Relaxed structures from a DFT study of interstitial H in amorphous InGaZnO4

They can include metastable forms and reference structures, such as a clean host or a free molecule. Learned potentials proposed many of the starting structures, and made any amorphous part.

A periodic cell (24 Ga, 1 H, 24 In, 96 O and 24 Zn atoms, charge +1), relaxed in r2SCAN:
169
Lattice="12.9318 0 0 0 12.9318 0 0 0 12.9318" pbc="T T T"
O 10.457 7.864 0
O 11.131 1.658 0.133
In 7.796 3.545 0.129
Zn 2.732 9.785 0.112
O 4.44 8.787 0.245
O 0.097 6.286 0.34
Zn 11.074 6.104 0.376
In 6.358 7.135 0.373
O 7.968 1.424 0.486
O 1.784 11.682 0.451
O 2.448 1.454 0.636
O 7.799 5.603 0.688
O 5.01 0.867 0.814
Ga 3.268 5.44 0.753
Ga 1.466 2.992 0.873
O 1.103 9.157 0.92
Ga 0.183 10.772 1.039
O 4.935 5.818 1.321
In 5.614 10.165 1.343
In 11.041 3.303 1.515
Ga 0.624 7.542 1.575
Ga 8.692 11.567 1.639
Zn 10.461 8.622 1.76
Zn 2.678 12.797 1.794
O 2.357 4.238 1.933
O 6.867 8.6 1.899
O 0.051 2.699 2.009
O 8.951 3.375 1.99
O 6.862 11.816 1.999
O 10.856 5.35 2.221
O 4.054 11.312 2.33
O 1.973 6.64 2.439
O 9.585 10.18 2.448
In 8.732 5.468 2.546
O 9.652 12.881 2.53
In 8.427 1.535 2.811
O 12.233 8.109 2.787
O 12.618 11.067 2.767
In 5.294 0.15 2.954
Zn 5.333 5.364 3.085
O 9.414 7.439 3.098
O 6.436 1.852 3.217
O 3.092 0.758 3.423
Ga 1.479 4.957 3.415
Zn 10.885 11.658 3.51
In 8.064 8.957 3.584
Ga 12.912 2.321 3.843
O 11.114 2.723 3.837
O 7.124 5.031 3.836
O 2.387 9.105 3.756
Zn 0.403 9.602 3.837
In 11.202 6.58 3.949
Ga 2.922 7.384 3.855
Zn 3.25 2.604 4.002
O 4.696 7.007 3.956
Ga 3.642 10.469 3.962
O 1.475 3.292 4.327
O 4.54 3.951 4.272
O 5.293 9.743 4.292
O 12.852 5.412 4.392
O 0.249 0.694 4.638
In 6.434 3.159 4.846
O 2.381 5.873 4.909
Ga 1.984 0.213 5.04
O 8.524 2.257 5.015
O 9.492 5.178 4.965
O 8.206 10.378 5.021
O 5.404 12.51 4.992
O 2.667 11.449 5.146
Ga 10.036 3.347 5.152
O 7.257 7.596 5.255
Ga 5.439 8.187 5.285
O 10.707 11.898 5.402
Ga 7.671 5.776 5.571
Zn 6.464 11.011 5.588
Zn 4.234 5.5 5.723
O 0.345 9.554 5.75
O 3.055 1.493 5.902
Ga 0.885 5.425 6.018
O 11.263 7.199 5.96
O 6.212 4.827 6.332
Zn 12.126 12.816 6.269
Ga 9.357 11.089 6.427
O 4.312 7.359 6.489
Zn 8.079 1.227 6.643
In 4.792 0.549 6.692
O 6.256 2.097 6.705
Ga 12.633 8.179 6.708
Zn 1.685 10.659 6.663
O 7.758 12.214 6.83
O 10.53 3.55 6.891
O 0.589 3.854 6.911
O 5.996 9.456 6.905
O 1.045 12.539 6.952
In 10.407 5.672 7.102
In 2.308 2.768 7.343
O 3.435 4.553 7.287
O 8.432 6.235 7.325
O 0.807 6.74 7.281
In 7.768 8.373 7.306
O 9.502 9.363 7.256
In 5.318 3.711 7.977
O 11.792 1.022 8.085
In 4.413 8.613 8.109
O 10.192 11.644 8.125
O 2.666 9.967 8.183
O 4.126 1.946 8.348
In 12.098 3.208 8.332
O 12.329 8.677 8.445
O 5.086 12.352 8.467
O 8.557 1.18 8.651
Zn 10.725 9.829 8.743
O 11.439 5.269 8.837
Zn 2.861 5.727 8.796
Ga 10.256 0.348 8.93
O 6.687 7.404 8.922
In 7.172 12.353 8.856
In 0.757 0.132 8.966
O 1.244 2.304 9.1
Zn 12.781 6.589 9.118
Zn 7.778 5.752 9.198
O 3.146 7.48 9.361
O 6.66 4.139 9.533
In 1.113 9.354 9.598
O 0.066 11.191 9.675
Ga 4.438 0.761 9.76
O 3.984 4.363 9.84
H 6.639 7.791 9.81
Zn 3.624 10.823 9.799
Zn 7.547 2.324 10.013
O 5.063 9.466 10.025
O 2.812 12.555 9.98
O 1.257 5.335 10.145
O 7.708 10.817 10.051
O 11.246 2.945 10.226
O 6.3 0.774 10.486
O 9.187 5.955 10.501
O 10.187 9.325 10.573
In 2.243 3.457 10.687
O 10.27 12.783 10.737
O 0.146 7.798 10.815
Ga 10.096 4.35 10.867
Ga 5.379 4.636 11.003
O 0.172 0.631 11.112
O 2.558 9.675 11.11
Ga 6.504 9.935 11.116
Zn 9.34 10.96 11.138
O 3.606 1.691 11.191
O 8.717 3.134 11.247
In 3.953 7.899 11.247
Zn 12.004 11.891 11.192
Zn 9.121 7.743 11.372
O 5.482 6.389 11.472
Ga 12.148 2.203 11.652
Ga 1.017 6.393 11.675
O 7.342 8.454 11.823
Zn 11.706 8.88 11.763
In 2.079 0.234 11.875
O 0.691 3.215 12.135
O 5.859 3.331 12.236
O 5.755 11.114 12.328
O 2.653 6.671 12.444
Zn 9.588 0.749 12.458
In 6.621 0.035 12.636
O 3.284 3.892 12.582
O 10.807 4.409 12.56
O 11.886 10.654 12.638
O 8.67 11.839 12.746
Ga 4.324 2.323 12.832

A periodic cell (24 Ga, 1 H, 24 In, 96 O and 24 Zn atoms, charge +1), relaxed in HSE06:
169
Lattice="12.9318 0 0 0 12.9318 0 0 0 12.9318" pbc="T T T"
O 10.451 7.857 -0.001
O 11.12 1.674 0.114
In 7.777 3.53 0.146
Zn 2.728 9.776 0.088
O 4.451 8.801 0.218
O 0.104 6.343 0.322
Zn 11.097 6.105 0.394
In 6.356 7.125 0.376
O 1.799 11.702 0.434
O 7.946 1.417 0.496
O 2.448 1.472 0.625
Ga 3.279 5.433 0.723
O 7.776 5.581 0.707
O 4.994 0.857 0.819
Ga 1.446 2.991 0.875
O 1.131 9.183 0.967
Ga 0.206 10.792 1.038
O 4.922 5.836 1.33
In 5.611 10.16 1.338
In 11.032 3.297 1.515
Ga 0.629 7.564 1.584
Ga 8.674 11.569 1.643
Zn 10.448 8.621 1.759
Zn 2.742 12.814 1.764
O 2.3 4.284 1.887
O 6.848 8.596 1.905
O 0.03 2.668 1.992
O 8.949 3.364 1.987
O 6.851 11.803 2.008
O 10.847 5.344 2.231
O 4.07 11.301 2.347
O 9.558 10.175 2.436
In 8.733 5.46 2.545
O 1.942 6.662 2.482
O 9.628 12.882 2.533
In 8.424 1.538 2.815
O 12.218 8.111 2.779
O 12.61 11.073 2.756
In 5.31 0.128 2.979
Zn 5.332 5.371 3.09
O 9.403 7.429 3.097
O 6.445 1.823 3.239
O 3.115 0.757 3.424
Ga 1.468 4.974 3.411
Zn 10.878 11.667 3.501
In 8.061 8.948 3.578
Ga 12.908 2.311 3.827
O 11.116 2.72 3.833
O 7.13 5.024 3.83
O 2.389 9.103 3.792
Zn 0.402 9.614 3.833
In 11.202 6.585 3.94
Ga 2.912 7.382 3.883
Zn 3.245 2.605 4.021
O 4.682 6.996 3.98
Ga 3.639 10.467 3.977
O 1.467 3.295 4.282
O 4.551 3.941 4.264
O 5.277 9.734 4.323
O 12.846 5.419 4.398
O 0.262 0.7 4.639
In 6.438 3.161 4.836
O 2.376 5.859 4.919
Ga 1.995 0.22 5.023
O 8.526 2.258 5.011
O 9.488 5.173 4.958
O 8.2 10.361 5.013
O 5.401 12.499 5.01
Ga 10.035 3.346 5.14
O 2.661 11.458 5.148
O 7.252 7.586 5.256
Ga 5.439 8.177 5.296
O 10.698 11.896 5.396
Ga 7.674 5.769 5.564
Zn 6.463 10.992 5.599
Zn 4.235 5.498 5.729
O 0.33 9.563 5.745
O 3.045 1.492 5.916
O 11.252 7.21 5.94
Ga 0.877 5.422 6.018
O 6.227 4.811 6.324
Zn 12.125 12.804 6.267
Ga 9.353 11.082 6.419
O 4.316 7.36 6.5
Zn 8.067 1.215 6.635
In 4.79 0.559 6.686
O 6.251 2.095 6.684
Ga 12.618 8.188 6.696
Zn 1.671 10.666 6.662
O 7.766 12.203 6.837
O 10.545 3.559 6.868
O 0.617 3.85 6.917
O 6 9.433 6.923
O 1.028 12.539 6.97
In 10.409 5.676 7.07
O 3.468 4.535 7.295
O 8.441 6.224 7.312
O 0.796 6.758 7.252
In 7.764 8.353 7.301
O 9.471 9.368 7.259
In 2.325 2.77 7.363
In 5.338 3.698 7.966
O 11.781 1.042 8.107
In 4.403 8.623 8.105
O 10.212 11.641 8.107
O 2.649 9.948 8.187
O 4.143 1.948 8.345
In 12.09 3.225 8.317
O 12.33 8.705 8.428
O 5.098 12.377 8.448
O 8.547 1.161 8.657
Zn 10.7 9.814 8.737
O 11.474 5.287 8.764
Zn 2.904 5.708 8.815
Ga 10.251 0.333 8.926
O 6.749 7.407 8.947
In 7.162 12.35 8.852
In 0.745 0.154 8.965
O 1.259 2.306 9.103
Zn 12.81 6.589 9.096
Zn 7.796 5.737 9.196
O 3.218 7.453 9.36
O 6.657 4.127 9.527
In 1.084 9.385 9.595
O 0.089 11.224 9.691
Ga 4.437 0.76 9.757
O 3.987 4.335 9.848
H 6.695 7.801 9.826
Zn 3.597 10.806 9.811
Zn 7.544 2.311 10.025
O 5.06 9.472 10.024
O 2.828 12.554 9.995
O 7.689 10.835 10.061
O 11.26 2.996 10.229
O 1.279 5.348 10.155
O 6.288 0.765 10.497
O 9.209 5.935 10.499
O 10.176 9.333 10.577
In 2.242 3.462 10.695
O 10.27 12.777 10.732
O 0.146 7.811 10.791
Ga 10.078 4.334 10.912
Ga 5.375 4.62 11.007
O 0.175 0.651 11.112
O 2.544 9.639 11.094
Ga 6.496 9.932 11.117
Zn 9.323 10.972 11.136
O 3.597 1.69 11.188
In 3.974 7.89 11.239
Zn 12.008 11.909 11.198
O 8.704 3.122 11.273
Zn 9.119 7.738 11.372
O 5.477 6.366 11.491
Ga 12.148 2.22 11.644
Ga 1.031 6.428 11.663
O 7.328 8.441 11.815
Zn 11.692 8.881 11.762
In 2.072 0.251 11.867
O 0.696 3.217 12.132
O 5.858 3.321 12.243
O 5.777 11.111 12.343
O 2.66 6.684 12.442
Zn 9.581 0.745 12.47
In 6.606 0.037 12.645
O 3.306 3.893 12.57
O 10.81 4.41 12.586
O 11.925 10.654 12.631
Ga 4.317 2.312 12.824
O 8.667 11.848 12.756

A periodic cell (24 Ga, 24 In, 96 O and 24 Zn atoms), relaxed in r2SCAN:
168
Lattice="12.9318 0 0 0 12.9318 0 0 0 12.9318" pbc="T T T"
O 11.151 1.662 0.116
In 7.848 3.556 0.069
Zn 2.718 9.769 0.108
Zn 11.077 6.104 0.334
O 0.109 6.266 0.344
O 4.423 8.786 0.26
O 7.995 1.43 0.431
In 6.389 7.125 0.38
O 1.774 11.665 0.448
O 2.458 1.42 0.628
O 7.829 5.595 0.683
O 5.048 0.864 0.79
Ga 3.294 5.419 0.751
Ga 1.507 2.98 0.856
O 1.083 9.133 0.907
Ga 0.176 10.754 1.029
O 4.957 5.802 1.32
In 5.635 10.156 1.318
In 11.075 3.324 1.463
Ga 0.619 7.523 1.586
Ga 8.703 11.552 1.633
Zn 10.465 8.599 1.757
Zn 2.661 12.78 1.8
O 8.986 3.369 1.948
O 2.373 4.233 1.94
O 6.866 8.583 1.914
O 0.075 2.702 1.987
O 6.877 11.817 1.977
O 10.874 5.351 2.187
O 4.061 11.325 2.295
O 9.603 10.168 2.435
In 8.748 5.45 2.545
O 1.966 6.634 2.461
O 9.663 12.873 2.515
In 8.452 1.541 2.781
O 12.233 8.09 2.803
O 12.621 11.048 2.761
In 5.307 0.156 2.921
Zn 5.335 5.371 3.094
O 9.424 7.429 3.096
O 6.464 1.853 3.195
O 3.095 0.753 3.418
Ga 1.488 4.952 3.418
Zn 10.88 11.632 3.498
In 8.064 8.945 3.587
O 2.388 9.104 3.722
Ga 12.924 2.31 3.82
O 11.131 2.717 3.815
O 7.133 5.032 3.829
Zn 0.406 9.588 3.841
Ga 2.922 7.384 3.875
Ga 3.649 10.466 3.918
Zn 3.256 2.597 3.995
In 11.196 6.554 3.961
O 4.695 7.007 3.957
O 5.305 9.748 4.211
O 1.48 3.283 4.327
O 4.544 3.941 4.262
O 12.852 5.39 4.394
O 0.266 0.687 4.625
In 6.447 3.166 4.824
O 9.509 5.171 4.923
O 2.375 5.866 4.923
Ga 1.996 0.197 5.05
O 8.549 2.265 4.999
O 8.223 10.437 4.952
O 5.422 12.534 4.962
Ga 10.061 3.357 5.13
O 2.679 11.431 5.119
O 7.25 7.609 5.227
Ga 5.432 8.235 5.283
O 10.73 11.879 5.389
Zn 6.471 11.025 5.549
Ga 7.676 5.796 5.571
Zn 4.249 5.543 5.734
O 0.378 9.508 5.754
O 3.068 1.485 5.904
Ga 0.879 5.407 6.02
O 11.278 7.147 5.987
O 6.198 4.841 6.301
Zn 12.153 12.791 6.25
O 4.248 7.42 6.446
Ga 9.354 11.087 6.397
Zn 8.101 1.234 6.624
In 4.826 0.563 6.673
O 6.283 2.114 6.689
Ga 12.637 8.152 6.721
Zn 1.754 10.607 6.657
O 5.989 9.509 6.814
O 7.771 12.228 6.808
O 10.58 3.559 6.868
O 0.606 3.839 6.927
O 1.075 12.506 6.924
In 10.391 5.656 7.159
O 9.492 9.358 7.2
In 2.341 2.77 7.345
O 3.45 4.566 7.291
O 8.44 6.211 7.302
O 0.777 6.69 7.318
In 7.746 8.374 7.318
In 5.344 3.738 7.962
O 11.816 0.984 8.056
O 10.18 11.63 8.112
In 4.634 8.465 8.192
O 2.685 9.914 8.183
O 4.159 1.963 8.341
In 12.118 3.16 8.324
O 5.116 12.373 8.44
O 12.308 8.647 8.45
O 8.583 1.183 8.631
O 6.539 7.498 8.744
Zn 10.7 9.804 8.711
Zn 2.854 5.725 8.807
In 7.197 12.347 8.841
In 0.793 0.096 8.943
Ga 10.274 0.335 8.916
O 11.373 5.216 8.944
O 1.268 2.275 9.089
Zn 12.753 6.547 9.146
Zn 7.596 5.988 9.258
O 3.167 7.465 9.38
O 6.654 4.178 9.525
In 1.139 9.309 9.566
O 0.093 11.165 9.65
Ga 4.466 0.757 9.741
Zn 3.602 10.792 9.753
O 3.974 4.364 9.858
Zn 7.567 2.351 9.976
O 7.725 10.805 10.033
O 2.835 12.547 9.96
O 1.248 5.312 10.15
O 5.038 9.501 10.059
O 11.247 2.882 10.194
O 6.33 0.784 10.463
O 9.123 6.005 10.465
O 10.197 9.32 10.554
In 2.254 3.436 10.683
Ga 10.129 4.41 10.749
O 10.293 12.766 10.72
O 0.148 7.77 10.81
Ga 5.399 4.644 10.986
O 0.194 0.606 11.094
O 2.536 9.657 11.114
Ga 6.534 9.868 11.075
Zn 9.348 10.947 11.13
O 3.63 1.673 11.182
O 8.745 3.191 11.173
Zn 12.028 11.863 11.158
In 3.978 7.9 11.256
Zn 9.103 7.753 11.361
O 5.5 6.384 11.492
Ga 12.163 2.181 11.621
Ga 1.032 6.379 11.681
Zn 11.714 8.873 11.743
In 2.1 0.207 11.863
O 7.396 8.502 11.942
O 0.704 3.188 12.122
O 5.878 3.344 12.227
O 5.813 11.087 12.307
O 2.672 6.642 12.442
Zn 9.624 0.723 12.451
O 10.825 4.43 12.471
In 6.653 0.014 12.608
O 3.276 3.85 12.605
O 11.888 10.649 12.621
O 8.709 11.835 12.741
Ga 4.367 2.313 12.809
O 10.473 7.87 12.922

A periodic cell (24 Ga, 1 H, 24 In, 96 O and 24 Zn atoms, charge -1), relaxed in r2SCAN:
169
Lattice="12.9318 0 0 0 12.9318 0 0 0 12.9318" pbc="T T T"
O 10.565 7.837 0.032
O 11.055 1.616 0.066
Zn 2.797 9.936 0.144
In 7.694 3.421 0.168
O 4.489 8.959 0.231
Zn 11.163 6.069 0.428
O 0.171 6.314 0.356
In 6.423 7.125 0.38
O 7.767 1.282 0.485
O 1.83 11.763 0.48
O 2.469 1.57 0.553
O 7.751 5.501 0.718
Ga 3.18 5.595 0.825
O 4.903 0.862 0.929
Ga 1.323 2.956 0.862
O 1.185 9.225 0.969
Ga 0.249 10.841 1.058
O 4.898 5.88 1.341
In 5.733 10.164 1.409
In 10.979 3.204 1.506
Ga 0.701 7.594 1.568
Ga 8.7 11.572 1.646
Zn 2.89 12.909 1.684
O 2.228 4.263 1.798
Zn 10.498 8.633 1.767
O 12.903 2.535 1.982
O 8.906 3.284 1.984
O 6.875 8.522 1.962
O 10.855 5.276 2.24
O 4.108 11.279 2.346
O 6.96 11.698 2.338
O 2.089 6.65 2.383
In 8.742 5.411 2.548
O 9.608 10.172 2.475
O 9.691 12.898 2.506
In 8.36 1.452 2.815
O 12.285 8.081 2.784
O 12.63 11.063 2.781
In 5.332 0.075 3.059
Zn 5.358 5.352 3.072
O 9.442 7.41 3.074
O 6.403 1.82 3.271
O 3.116 0.722 3.437
Ga 1.51 4.933 3.38
Zn 10.907 11.671 3.49
In 8.103 8.943 3.601
Ga 12.901 2.295 3.838
O 7.129 4.993 3.833
O 2.396 9.058 3.785
Zn 0.418 9.595 3.834
O 11.116 2.723 3.851
In 11.217 6.544 3.93
Ga 2.98 7.358 3.872
Zn 3.288 2.543 4.041
O 4.741 6.96 4.037
Ga 3.641 10.442 3.964
O 1.5 3.251 4.212
O 4.539 3.931 4.239
O 12.902 5.416 4.341
O 5.277 9.71 4.339
O 0.238 0.676 4.615
In 6.421 3.142 4.883
O 9.491 5.147 4.941
O 2.418 5.829 4.867
Ga 1.967 0.19 5.042
O 8.517 2.221 5.016
O 8.212 10.264 5.136
O 2.619 11.414 5.108
O 5.381 12.468 5.099
Ga 10.02 3.316 5.161
O 7.279 7.571 5.241
Ga 5.47 8.176 5.362
O 10.667 11.942 5.365
Ga 7.668 5.751 5.577
Zn 4.267 5.485 5.74
O 0.3 9.561 5.736
Zn 6.48 10.987 5.652
O 3.042 1.469 5.927
O 11.293 7.153 5.935
Ga 0.912 5.404 5.989
O 6.187 4.823 6.319
Zn 12.094 12.816 6.25
Ga 9.41 11.079 6.455
O 4.313 7.355 6.559
Zn 8.076 1.196 6.656
O 6.262 2.079 6.72
Ga 12.645 8.155 6.687
Zn 1.642 10.663 6.651
In 4.781 0.551 6.786
O 0.619 3.8 6.803
O 10.529 3.534 6.892
O 6.027 9.409 6.932
O 7.787 12.171 6.875
O 0.987 12.525 6.899
In 10.396 5.654 7.101
O 0.888 6.75 7.208
In 7.911 8.398 7.237
O 9.676 9.365 7.249
O 3.454 4.559 7.303
O 8.432 6.215 7.295
In 2.347 2.762 7.39
O 11.799 1.051 8.082
In 5.355 3.729 8.078
In 4.312 8.734 8.093
O 10.286 11.67 8.09
O 2.648 10.043 8.164
In 12.133 3.238 8.314
O 4.16 1.946 8.402
O 12.413 8.637 8.438
O 5.113 12.32 8.514
O 8.607 1.185 8.614
O 11.58 5.302 8.722
Zn 2.919 5.802 8.773
Zn 10.863 9.892 8.788
In 0.689 0.116 8.939
Ga 10.271 0.354 8.931
In 7.193 12.35 8.916
O 1.172 2.404 9.087
Zn 12.848 6.658 9.091
O 7.297 7.771 9.134
Zn 7.773 5.871 9.287
O 6.857 4.155 9.404
O 3.087 7.557 9.392
In 1.174 9.434 9.606
O 12.845 11.145 9.647
O 2.603 12.669 9.682
O 4.024 4.448 9.826
Ga 4.443 0.705 9.874
Zn 7.615 2.418 9.93
O 5.108 9.402 10.001
Zn 3.813 11.003 10.023
O 7.696 10.742 10.056
O 11.257 2.956 10.225
O 1.283 5.41 10.158
O 6.434 0.872 10.416
Ga 6.909 9.096 10.353
O 9.302 5.865 10.526
In 2.191 3.505 10.648
O 10.226 9.314 10.588
O 10.235 12.767 10.723
O 0.19 7.884 10.837
Ga 10.078 4.249 10.979
O 0.226 0.602 11.145
O 3.53 1.876 11.13
O 2.596 9.803 11.123
Zn 9.281 10.88 11.211
Zn 11.975 11.929 11.226
In 3.97 8.022 11.266
O 8.746 2.995 11.361
Ga 4.973 4.705 11.379
Zn 9.263 7.63 11.393
O 4.4 12.351 11.415
O 5.452 6.454 11.517
Ga 12.157 2.139 11.629
Ga 1.055 6.48 11.667
In 2.275 0.137 11.75
Zn 11.749 8.935 11.785
O 7.534 8.403 11.945
O 0.649 3.255 12.116
O 5.783 3.292 12.287
Zn 9.443 0.757 12.408
O 3.41 4.147 12.472
O 2.66 6.831 12.47
In 6.299 12.918 12.458
O 10.853 4.38 12.627
O 11.942 10.684 12.675
H 6.215 11.094 12.762
O 8.716 11.803 12.777
Ga 4.209 2.328 12.862

A periodic cell (24 Ga, 1 H, 24 In, 96 O and 24 Zn atoms, charge -1), relaxed in HSE06:
169
Lattice="12.9318 0 0 0 12.9318 0 0 0 12.9318" pbc="T T T"
O 10.565 7.834 0.031
O 11.049 1.632 0.05
Zn 2.787 9.952 0.121
In 7.686 3.401 0.164
O 4.495 9.01 0.203
O 0.183 6.359 0.337
Zn 11.19 6.072 0.44
In 6.435 7.115 0.387
O 7.758 1.265 0.458
O 1.837 11.786 0.474
O 2.46 1.589 0.556
O 7.733 5.48 0.733
Ga 3.169 5.616 0.838
O 4.886 0.881 0.941
Ga 1.31 2.969 0.859
O 1.206 9.245 1.003
Ga 0.264 10.855 1.057
O 4.886 5.899 1.352
In 5.734 10.176 1.39
In 10.971 3.207 1.492
Ga 0.71 7.611 1.572
Ga 8.687 11.561 1.666
Zn 2.923 12.929 1.676
O 2.191 4.289 1.789
Zn 10.484 8.626 1.768
O 12.885 2.54 1.969
O 8.904 3.266 1.968
O 6.863 8.535 1.955
O 10.841 5.272 2.244
O 6.944 11.685 2.334
O 2.085 6.659 2.393
O 4.125 11.276 2.361
In 8.74 5.398 2.541
O 9.593 10.159 2.488
O 9.664 12.894 2.52
In 8.374 1.46 2.841
O 12.279 8.071 2.777
O 12.621 11.062 2.769
In 5.338 0.054 3.092
Zn 5.359 5.351 3.078
O 9.427 7.396 3.076
O 6.423 1.781 3.298
O 3.133 0.72 3.447
Ga 1.496 4.934 3.385
Zn 10.897 11.665 3.488
In 8.094 8.93 3.599
Ga 12.89 2.281 3.819
O 11.11 2.717 3.845
O 7.139 4.981 3.825
O 2.396 9.046 3.803
Zn 0.416 9.598 3.826
In 11.21 6.544 3.923
Ga 2.977 7.349 3.886
Ga 3.634 10.434 3.968
Zn 3.272 2.545 4.055
O 4.732 6.945 4.059
O 1.48 3.246 4.19
O 4.549 3.914 4.233
O 12.896 5.427 4.343
O 5.253 9.698 4.371
O 0.243 0.678 4.614
In 6.422 3.14 4.877
O 9.489 5.138 4.94
O 2.411 5.815 4.868
Ga 1.968 0.192 5.042
O 8.523 2.222 5.023
O 8.197 10.263 5.114
O 2.603 11.414 5.094
O 5.369 12.456 5.123
Ga 10.024 3.315 5.158
O 7.272 7.561 5.245
Ga 5.465 8.166 5.375
O 10.657 11.933 5.362
Ga 7.675 5.744 5.569
Zn 4.272 5.483 5.746
O 0.282 9.562 5.725
Zn 6.468 10.966 5.667
O 3.03 1.465 5.946
O 11.284 7.151 5.921
Ga 0.903 5.41 5.989
O 6.203 4.807 6.304
Zn 12.088 12.798 6.255
Ga 9.394 11.07 6.442
O 4.31 7.354 6.569
Zn 1.632 10.661 6.639
Zn 8.059 1.18 6.657
O 6.252 2.07 6.7
Ga 12.629 8.162 6.676
In 4.774 0.556 6.791
O 0.646 3.812 6.817
O 10.559 3.544 6.875
O 6.026 9.384 6.949
O 7.782 12.156 6.888
O 0.978 12.522 6.905
In 10.404 5.652 7.087
O 0.874 6.768 7.185
In 7.895 8.374 7.242
O 9.635 9.36 7.236
O 3.491 4.545 7.32
O 8.449 6.212 7.282
In 2.361 2.774 7.4
O 11.799 1.056 8.103
In 5.373 3.714 8.069
In 4.302 8.732 8.096
O 10.304 11.655 8.065
O 2.629 10.012 8.152
In 12.137 3.244 8.31
O 4.169 1.951 8.401
O 12.41 8.654 8.424
O 5.111 12.336 8.514
O 8.606 1.151 8.618
O 11.602 5.31 8.685
Zn 2.972 5.784 8.805
Zn 10.825 9.861 8.768
In 0.698 0.128 8.934
Ga 10.274 0.325 8.924
In 7.179 12.344 8.921
O 1.182 2.419 9.082
Zn 12.87 6.661 9.071
O 7.307 7.761 9.138
O 6.894 4.13 9.342
Zn 7.796 5.854 9.277
O 3.146 7.537 9.403
In 1.158 9.465 9.598
O 12.876 11.175 9.647
O 2.603 12.684 9.689
Ga 4.433 0.715 9.875
Zn 7.631 2.405 9.927
O 4.04 4.426 9.852
O 5.113 9.408 9.994
O 7.692 10.739 10.046
Zn 3.816 11.008 10.046
O 11.266 2.989 10.224
O 1.308 5.421 10.167
Ga 6.909 9.09 10.345
O 6.421 0.87 10.418
O 9.323 5.869 10.517
O 10.224 9.309 10.582
In 2.185 3.51 10.653
O 10.241 12.748 10.714
O 0.204 7.901 10.813
Ga 10.077 4.257 10.993
O 0.231 0.621 11.142
O 3.519 1.886 11.137
O 2.593 9.793 11.103
Zn 9.272 10.878 11.203
Zn 11.989 11.938 11.219
In 3.986 8.034 11.268
O 8.729 3.033 11.36
Ga 4.943 4.716 11.42
Zn 9.263 7.632 11.39
O 4.381 12.37 11.427
O 5.442 6.455 11.545
Ga 12.153 2.149 11.618
In 2.265 0.161 11.749
Ga 1.077 6.514 11.654
Zn 11.744 8.933 11.779
O 7.522 8.388 11.938
O 0.649 3.256 12.11
O 5.765 3.308 12.321
Zn 9.461 0.703 12.444
In 6.257 0.023 12.462
O 3.393 4.158 12.49
O 2.672 6.85 12.474
O 10.858 4.388 12.634
O 11.988 10.68 12.655
H 6.268 11.14 12.753
O 8.795 11.766 12.811
Ga 4.19 2.34 12.868
